Relaxed structures from a DFT study of a stack of nitrided SiO2 on the polar faces of 4H-SiC

They can include metastable forms and reference structures, such as a clean host or a free molecule. Learned potentials proposed many of the starting structures, and made any amorphous part.

A periodic cell (C83H3N13O62Si122), relaxed in r2SCAN:
283
Lattice="11.0972 0 0 -0.4268 11.089 0 -0.4669 -0.38 26.8402" pbc="T T T"
C 7.986 0.701 0.546
C 2.027 2.059 0.715
C 3.287 7.288 0.696
C 0.208 7.948 0.688
C 10.129 2.939 0.798
C 6.341 6.515 0.757
N 5.005 1.377 0.925
C 1.215 5.058 0.865
N 8.375 8.785 0.889
N 5.406 9.565 0.868
N 2.45 10.249 0.943
N 10.544 10.97 0.899
N 7.095 3.607 0.973
N 4.193 4.284 0.974
N 9.25 5.823 1.008
Si 9.729 1.135 1.31
Si 5.028 7.852 1.282
Si 1.994 8.55 1.334
Si 10.046 9.288 1.297
Si 7.104 10.007 1.256
Si 1.577 0.324 1.362
Si 6.681 1.902 1.353
Si 3.758 2.588 1.364
Si 0.764 3.332 1.427
Si 8.777 4.135 1.433
Si 5.842 4.776 1.438
Si 2.945 5.514 1.428
Si 8.049 7.075 1.405
Si 4.139 10.757 1.363
Si -0.158 6.249 1.468
C 9.684 1.133 3.215
C 6.71 1.856 3.244
C 4.994 7.772 3.199
C 1.993 8.496 3.231
C 10.126 9.238 3.212
C 7.129 10.028 3.187
C 1.578 0.377 3.251
C 3.713 2.59 3.26
C 0.746 3.333 3.294
C 8.832 4.087 3.3
C 5.856 4.827 3.304
C 2.883 5.563 3.296
C -0.119 6.287 3.318
C 7.98 7.056 3.28
C 4.142 10.732 3.251
Si 8.838 10.486 3.847
Si 6.277 0.139 3.879
Si 3.288 0.869 3.893
Si 0.3 1.604 3.886
Si 8.407 2.352 3.891
Si 5.427 3.088 3.9
Si 2.454 3.828 3.914
Si 10.548 4.56 3.924
Si 7.557 5.328 3.923
Si 4.584 6.062 3.906
Si 1.592 6.786 3.909
Si 9.691 7.538 3.907
Si 6.7 8.297 3.861
Si 3.711 9.005 3.865
Si 0.722 9.738 3.875
C 6.277 0.137 5.782
C 3.291 0.872 5.788
C 0.301 1.606 5.779
C 8.413 2.35 5.785
C 5.433 3.092 5.79
C 2.448 3.833 5.798
C 10.549 4.568 5.803
C 7.558 5.324 5.804
C 4.581 6.062 5.794
C 1.588 6.79 5.799
C 9.689 7.536 5.794
C 6.696 8.282 5.771
C 3.712 9.003 5.774
C 0.728 9.735 5.774
C 8.837 10.479 5.755
Si 1.582 0.369 6.399
Si 9.69 1.109 6.394
Si 6.708 1.859 6.416
Si 3.728 2.599 6.412
Si 0.736 3.334 6.409
Si 8.834 4.083 6.407
Si 5.853 4.823 6.421
Si 2.877 5.562 6.416
Si -0.127 6.303 6.411
Si 7.979 7.049 6.418
Si 4.995 7.783 6.417
Si 2.009 8.512 6.422
Si 10.118 9.257 6.411
Si 7.129 9.998 6.406
Si 4.142 10.728 6.412
C 1.585 0.365 8.28
C 9.691 1.104 8.275
C 6.707 1.862 8.307
C 3.734 2.603 8.291
C 0.737 3.337 8.291
C 8.829 4.089 8.281
C 5.849 4.821 8.311
C 2.879 5.562 8.296
C -0.132 6.309 8.289
C 7.982 7.045 8.312
C 4.994 7.778 8.311
C 2.007 8.511 8.321
C 10.12 9.26 8.306
C 7.128 9.995 8.302
C 4.141 10.727 8.311
Si -0.115 -0.105 8.936
Si 7.987 0.629 8.935
Si 4.998 1.366 8.94
Si 2.035 2.079 8.89
Si 10.095 2.838 8.869
Si 7.132 3.593 8.937
Si 4.145 4.327 8.949
Si 1.165 5.095 8.893
Si 9.269 5.805 8.934
Si 6.273 6.547 8.945
Si 8.413 8.773 8.941
Si 5.421 9.496 8.947
Si 3.289 7.28 8.958
Si 0.293 8.022 8.953
Si 2.431 10.236 8.955
C 10.088 2.837 10.72
C -0.108 -0.096 10.843
C 7.989 0.634 10.834
C 4.994 1.367 10.837
C 2.046 2.07 10.752
C 7.139 3.598 10.833
C 1.166 5.107 10.755
C 9.273 5.802 10.838
C 6.276 6.546 10.843
C 8.416 8.78 10.837
C 5.415 9.486 10.85
C 4.148 4.329 10.86
C 3.281 7.272 10.866
C 0.281 8.019 10.863
C 2.425 10.23 10.869
Si 0.733 3.335 11.159
Si 9.71 1.145 11.442
Si 6.701 1.874 11.447
Si 8.867 4.065 11.443
Si 7.991 7.049 11.443
Si 1.591 0.396 11.507
Si 3.706 2.601 11.467
Si 5.866 4.823 11.483
Si 2.846 5.542 11.495
Si -0.12 6.278 11.493
Si 4.987 7.753 11.498
Si 1.986 8.497 11.493
Si 10.12 9.282 11.481
Si 7.121 10 11.46
Si 4.141 10.727 11.468
C 0.736 3.33 12.884
C 9.727 1.172 13.342
C 6.686 1.885 13.317
C 7.999 7.06 13.308
C 7.112 10.011 13.349
C 3.69 2.612 13.378
C 8.902 4.052 13.365
C 5.905 4.833 13.4
C 2.827 5.505 13.435
C 4.97 7.725 13.422
C 1.969 8.488 13.379
C 10.114 9.314 13.393
C 4.138 10.714 13.36
C 1.594 0.418 13.5
C -0.127 6.255 13.45
Si 0.36 1.84 13.908
Si 8.408 2.36 13.934
Si 2.215 3.738 13.899
Si -0.373 4.385 13.91
Si 7.664 5.333 13.933
Si 3.685 8.985 13.938
Si 6.257 0.161 13.954
Si 3.336 0.889 14.016
Si 5.424 3.129 13.997
Si 9.678 7.586 13.965
Si 6.7 8.265 13.98
Si 8.806 10.556 13.953
Si 4.553 5.965 14.062
Si 1.569 6.735 14.091
Si 0.719 9.746 14.079
C 0.737 3.302 15.206
O 7.953 5.457 15.549
H 6.712 8.258 15.461
O 3.64 0.971 15.642
O 8.391 2.194 15.575
O 3.49 8.947 15.562
O 8.557 10.74 15.591
N 6.303 0.411 15.7
O 4.554 5.684 15.705
N 9.506 7.781 15.678
N 5.378 3.106 15.76
N 0.738 9.434 15.829
N 1.635 6.801 15.872
Si 7.925 0.756 16.203
Si 5.06 1.467 16.303
H 0.721 3.276 16.295
Si 2.136 8.443 16.304
Si 8.988 6.326 16.441
Si 5.014 4.499 16.74
O 10.36 5.45 16.71
Si -0.621 8.782 16.709
Si 0.614 6.262 17.187
O 6.128 5.173 17.721
O 0.032 7.691 17.734
O 7.919 0.87 17.783
O 3.917 3.935 17.839
O 8.227 6.777 17.764
O 2.596 8.427 17.832
O 9.758 9.695 17.837
O 4.909 1.521 17.921
Si 6.877 6.351 18.532
O 1.163 5.66 18.613
O 5.957 7.677 18.697
O 0.283 0.655 18.833
Si 3.998 2.594 18.761
O 2.516 1.994 18.975
Si 10.011 10.475 19.226
Si 7.622 0.387 19.287
O 6.029 10.342 19.334
Si 2.47 8.858 19.369
O 2.077 10.426 19.382
Si 1.723 0.744 19.577
Si 5.537 8.837 19.749
O 9.004 -0.238 19.802
O 7.436 5.811 19.942
Si 0.684 6.378 20.03
O 3.948 8.778 20.006
O 7.409 1.737 20.146
O 10.143 6.218 20.12
O 1.433 7.839 20.101
O 4.628 2.813 20.225
O -0.376 9.809 20.563
Si 8.806 5.522 20.757
O 8.928 3.894 20.872
O 6.231 8.444 21.149
O 1.415 0.866 21.178
Si 7.919 2.711 21.349
O 1.193 5.651 21.393
Si 5.129 2.618 21.746
Si 0.209 10.672 21.832
O 6.548 3.386 21.914
O 5.437 1.073 22.154
O 8.573 6.142 22.222
O 7.591 10.426 22.164
O 8.653 1.835 22.503
Si 6.603 9.204 22.509
O 10.524 0.039 22.778
O 3.984 3.119 22.755
O 1.263 9.903 22.797
Si 8.969 0.326 23.005
Si 1.293 5.781 22.997
O 5.305 9.807 23.252
O 2.347 6.921 23.443
Si 5.277 0.237 23.532
Si 7.728 6.61 23.495
O 7.335 8.164 23.461
O 1.831 4.372 23.55
O 6.396 5.704 23.666
O -0.099 6.127 23.732
O 3.716 0.228 23.867
Si 3.184 3.661 24.04
Si 2.035 10.357 24.156
O 8.62 0.009 24.573
O 4.59 7.317 24.695
O 6.138 0.867 24.775
O 4.199 4.68 24.782
Si 5.296 5.861 24.829
O 8.635 6.531 24.812
Si 2.992 7.523 24.789
O 2.574 9.059 24.93
O 1.504 0.129 25.123
O 2.647 2.532 25.069
Si 10.126 6.049 25.094
O -0.055 2.156 25.207
O 8.268 2.366 25.348
Si 7.598 0.864 25.513
O 9.982 4.466 25.459
Si 1.422 1.651 25.68
Si 9.733 2.909 25.82
O 2.526 6.702 26.119
O -0.288 7.144 26.118
O 6.132 5.862 26.207
H 0.793 4.684 26.615

A periodic cell (C83H3N13O62Si122), relaxed in HSE06:
283
Lattice="11.0972 0 0 -0.4268 11.089 0 -0.4669 -0.38 26.8402" pbc="T T T"
C 7.99 0.699 0.561
C 2.033 2.06 0.731
C 3.289 7.291 0.706
C 0.205 7.943 0.695
C 10.131 2.938 0.82
C 6.337 6.516 0.766
N 5.008 1.376 0.949
C 1.215 5.058 0.885
N 8.375 8.785 0.912
N 5.407 9.565 0.893
N 10.546 10.969 0.92
N 7.097 3.607 0.995
N 4.196 4.283 0.997
N 9.248 5.822 1.031
N 2.452 10.248 0.964
Si 9.732 1.132 1.328
Si 5.027 7.853 1.306
Si 1.993 8.549 1.349
Si 10.047 9.286 1.315
Si 7.105 10.006 1.277
Si 1.579 0.323 1.378
Si 6.684 1.901 1.371
Si 3.762 2.588 1.385
Si 0.767 3.331 1.444
Si 2.947 5.516 1.444
Si 8.047 7.075 1.423
Si 4.141 10.757 1.386
Si 8.777 4.135 1.453
Si 5.844 4.777 1.456
Si -0.16 6.248 1.486
C 9.685 1.132 3.229
C 4.994 7.772 3.216
C 1.992 8.496 3.244
C 10.127 9.237 3.225
C 7.13 10.029 3.202
C 1.579 0.378 3.265
C 6.712 1.855 3.259
C 3.714 2.59 3.277
C 0.748 3.332 3.309
C 8.832 4.086 3.317
C 5.857 4.828 3.319
C 2.883 5.564 3.31
C -0.119 6.287 3.334
C 7.978 7.056 3.295
C 4.143 10.732 3.269
Si 6.277 0.139 3.893
Si 3.288 0.869 3.906
Si 0.301 1.603 3.898
Si 8.408 2.351 3.903
Si 5.428 3.088 3.912
Si 2.455 3.829 3.926
Si 10.549 4.559 3.935
Si 7.558 5.328 3.935
Si 4.584 6.062 3.919
Si 1.591 6.786 3.921
Si 9.689 7.537 3.918
Si 6.699 8.297 3.874
Si 3.71 9.005 3.878
Si 0.723 9.737 3.886
Si 8.839 10.485 3.858
C 6.276 0.137 5.791
C 3.29 0.872 5.797
C 0.301 1.606 5.787
C 8.413 2.349 5.793
C 5.433 3.092 5.798
C 2.449 3.833 5.806
C 10.55 4.568 5.812
C 7.558 5.324 5.813
C 4.581 6.062 5.803
C 1.588 6.79 5.808
C 9.688 7.536 5.802
C 6.695 8.282 5.779
C 3.711 9.003 5.782
C 0.727 9.735 5.781
C 8.837 10.478 5.762
Si 1.582 0.369 6.403
Si 9.69 1.108 6.399
Si 6.707 1.859 6.422
Si 3.729 2.599 6.417
Si 0.737 3.334 6.414
Si 8.834 4.083 6.412
Si 5.852 4.823 6.427
Si 2.877 5.562 6.421
Si -0.128 6.303 6.415
Si 7.979 7.05 6.424
Si 4.995 7.783 6.423
Si 2.008 8.512 6.428
Si 10.118 9.257 6.416
Si 7.129 9.998 6.412
Si 4.141 10.728 6.418
C 1.585 0.364 8.282
C 9.69 1.103 8.276
C 6.706 1.862 8.31
C 3.734 2.603 8.293
C 0.737 3.336 8.294
C 8.827 4.089 8.282
C 5.848 4.821 8.314
C 2.879 5.562 8.298
C -0.133 6.309 8.29
C 7.981 7.045 8.315
C 4.992 7.778 8.313
C 2.006 8.511 8.324
C 10.119 9.26 8.308
C 7.127 9.995 8.304
C 4.14 10.727 8.313
Si -0.116 -0.105 8.935
Si 7.987 0.629 8.935
Si 4.997 1.366 8.94
Si 2.036 2.078 8.887
Si 10.093 2.838 8.866
Si 7.131 3.593 8.937
Si 4.144 4.327 8.95
Si 1.164 5.097 8.89
Si 9.268 5.805 8.933
Si 6.272 6.547 8.945
Si 8.412 8.773 8.94
Si 5.42 9.495 8.947
Si 3.288 7.279 8.958
Si 0.292 8.022 8.953
Si 2.43 10.235 8.956
C 2.046 2.067 10.746
C 10.085 2.836 10.713
C 1.165 5.109 10.749
C -0.109 -0.096 10.839
C 7.988 0.634 10.83
C 4.992 1.367 10.833
C 7.138 3.599 10.829
C 9.272 5.802 10.833
C 6.275 6.546 10.839
C 8.414 8.781 10.832
C 5.413 9.485 10.846
C 4.147 4.33 10.857
C 3.279 7.271 10.863
C 0.278 8.018 10.859
C 2.423 10.23 10.865
Si 0.732 3.335 11.14
Si 9.709 1.145 11.434
Si 6.699 1.874 11.438
Si 8.866 4.065 11.435
Si 7.99 7.049 11.434
Si 1.59 0.396 11.502
Si 3.704 2.601 11.46
Si 5.865 4.823 11.478
Si 2.844 5.541 11.49
Si -0.121 6.277 11.488
Si 4.985 7.752 11.492
Si 1.984 8.496 11.485
Si 10.117 9.282 11.474
Si 7.119 10.001 11.452
Si 4.139 10.727 11.46
C 0.734 3.33 12.863
C 9.727 1.173 13.331
C 6.683 1.887 13.306
C 7.999 7.061 13.297
C 7.108 10.011 13.336
C 4.135 10.713 13.349
C 3.687 2.614 13.368
C 8.903 4.051 13.352
C 5.906 4.833 13.391
C 2.823 5.503 13.426
C -0.129 6.253 13.44
C 4.967 7.722 13.413
C 1.966 8.485 13.369
C 10.111 9.315 13.382
C 1.591 0.419 13.488
Si 6.254 0.164 13.941
Si 0.358 1.842 13.887
Si 8.406 2.359 13.92
Si 2.209 3.736 13.88
Si -0.373 4.383 13.891
Si 7.666 5.334 13.919
Si 3.682 8.983 13.925
Si 8.801 10.557 13.94
Si 3.334 0.891 14.001
Si 5.421 3.13 13.986
Si 9.677 7.585 13.953
Si 6.699 8.266 13.964
Si 4.551 5.962 14.053
Si 1.565 6.733 14.08
Si 0.717 9.745 14.063
C 0.733 3.3 15.176
H 6.714 8.262 15.444
O 7.963 5.458 15.53
O 3.483 8.942 15.547
O 3.64 0.974 15.623
O 8.388 2.193 15.558
O 8.547 10.743 15.573
N 6.298 0.417 15.682
N 5.373 3.107 15.748
O 4.549 5.674 15.692
N 9.507 7.781 15.665
N 0.735 9.43 15.808
N 1.631 6.799 15.859
Si 7.919 0.759 16.184
Si 5.055 1.47 16.285
H 0.717 3.272 16.264
Si 2.127 8.442 16.282
Si 8.993 6.325 16.425
Si 5.015 4.497 16.731
O 10.363 5.45 16.694
Si -0.617 8.78 16.692
Si 0.611 6.264 17.175
O 6.127 5.179 17.705
O 8.227 6.771 17.745
O 0.029 7.689 17.717
O 7.912 0.871 17.762
O 3.93 3.933 17.839
O 2.579 8.443 17.81
O 9.785 9.702 17.823
O 4.903 1.52 17.901
Si 6.883 6.348 18.52
O 1.155 5.664 18.604
O 5.968 7.673 18.696
O 0.282 0.664 18.828
Si 3.999 2.587 18.751
O 2.516 1.99 18.956
Si 10.017 10.48 19.214
Si 7.622 0.379 19.262
Si 2.464 8.861 19.349
O 6.03 10.336 19.308
O 2.07 10.427 19.382
Si 1.722 0.747 19.568
Si 5.535 8.839 19.734
O 9.001 -0.253 19.77
O 7.447 5.806 19.925
Si 0.682 6.381 20.023
O 3.946 8.775 19.972
O 7.414 1.721 20.132
O 10.144 6.207 20.122
O 1.428 7.842 20.08
O 4.617 2.784 20.222
O -0.376 9.832 20.563
Si 8.808 5.507 20.747
O 8.925 3.879 20.85
O 6.211 8.465 21.143
O 1.417 0.882 21.166
Si 7.915 2.7 21.33
O 1.191 5.674 21.395
Si 5.128 2.609 21.741
Si 0.21 10.697 21.829
O 6.545 3.38 21.883
O 5.444 1.075 22.172
O 8.568 6.106 22.219
O 7.62 10.411 22.16
O 8.637 1.832 22.495
Si 6.616 9.205 22.502
O 10.529 0.069 22.774
O 3.995 3.118 22.756
O 1.262 9.935 22.799
Si 8.971 0.331 23.003
Si 1.294 5.78 22.998
O 5.338 9.818 23.267
O 7.345 8.145 23.431
Si 5.293 0.239 23.549
O 1.843 4.367 23.523
Si 7.735 6.595 23.49
O 2.338 6.918 23.461
O 6.402 5.699 23.688
O -0.09 6.108 23.753
O 3.734 0.215 23.883
Si 3.189 3.663 24.033
Si 2.038 10.366 24.16
O 8.62 0.016 24.568
O 4.583 7.318 24.684
O 6.146 0.868 24.794
O 4.196 4.685 24.778
Si 5.292 5.866 24.837
O 8.645 6.534 24.804
Si 2.989 7.526 24.798
O 2.558 9.057 24.926
O 1.517 0.144 25.132
O 2.647 2.546 25.07
Si 10.128 6.047 25.11
O -0.046 2.17 25.233
O 8.281 2.361 25.368
Si 7.608 0.863 25.524
O 9.978 4.471 25.49
Si 1.432 1.661 25.693
Si 9.739 2.911 25.844
O 2.545 6.721 26.142
O -0.297 7.138 26.143
O 6.103 5.877 26.226
H 0.788 4.683 26.636
